Relaxed crystal structures

K3CoO4 (P213), no spin, relaxed in r2SCAN+U:
{"group": "P2_13", "cell": {"a": 8.168}, "sites": [["Co", "4a", -0.015, -0.015, -0.015], ["K", "4a", 0.2855, 0.2855, 0.2855], ["K", "4a", 0.7647, 0.7647, 0.7647], ["K", "4a", 0.5367, 0.5367, 0.5367], ["O", "4a", 0.1028, 0.1028, 0.1028], ["O", "12b", 0.7852, 0.0382, -0.0003]]}

Cs3CoO4 (P213), relaxed in r2SCAN+U:
{"group": "P2_13", "cell": {"a": 8.972}, "sites": [["Co", "4a", 0.983, 0.983, 0.983], ["Cs", "4a", 0.2753, 0.2753, 0.2753], ["Cs", "4a", 0.7615, 0.7615, 0.7615], ["Cs", "4a", 0.5243, 0.5243, 0.5243], ["O", "4a", 0.0908, 0.0908, 0.0908], ["O", "12b", 0.7999, 0.0269, 0.0014]]}

CoPtO3 (R-3), relaxed in r2SCAN:
{"group": "R-3", "cell": {"a": 5.201, "c": 13.679}, "sites": [["Co", "6c", 0, 0, 0.3613], ["Pt", "6c", 0, 0, 0.1581], ["O", "18f", 0.3116, 0.0076, 0.2486]]}

Co2Pt3O8 (P4332), relaxed in r2SCAN:
{"group": "P4_332", "cell": {"a": 8.466}, "sites": [["Co", "8c", 1.0048, 1.0048, 1.0048], ["Pt", "12d", 0.125, 0.369, 0.881], ["O", "8c", 0.3876, 0.3876, 0.3876], ["O", "24e", 0.1164, 0.1293, 0.3872]]}

CoRh2O4 (Imma), relaxed in r2SCAN+U:
{"group": "Imma", "cell": {"a": 6.155, "b": 6.141, "c": 8.217}, "sites": [["Co", "4a", 0, 0, 0], ["Rh", "4b", 0, 0, 0.5], ["Rh", "4d", 0.25, 0.25, 0.75], ["O", "8h", 0, 0.9658, 0.2481], ["O", "8i", 0.2689, 0.25, 0.9962]]}

CoRh2O4 (Pnma), relaxed in r2SCAN+U:
{"group": "Pnma", "cell": {"a": 10.215, "b": 5.97, "c": 4.981}, "sites": [["Co", "4c", 0.1062, 0.25, 0.4546], ["Rh", "4a", 0, 0, 0], ["Rh", "4c", 0.2715, 0.25, 0.0044], ["O", "4c", 0.098, 0.25, 0.8259], ["O", "4c", 0.4383, 0.25, 0.2404], ["O", "8d", 0.1687, 0.9971, 0.2417]]}
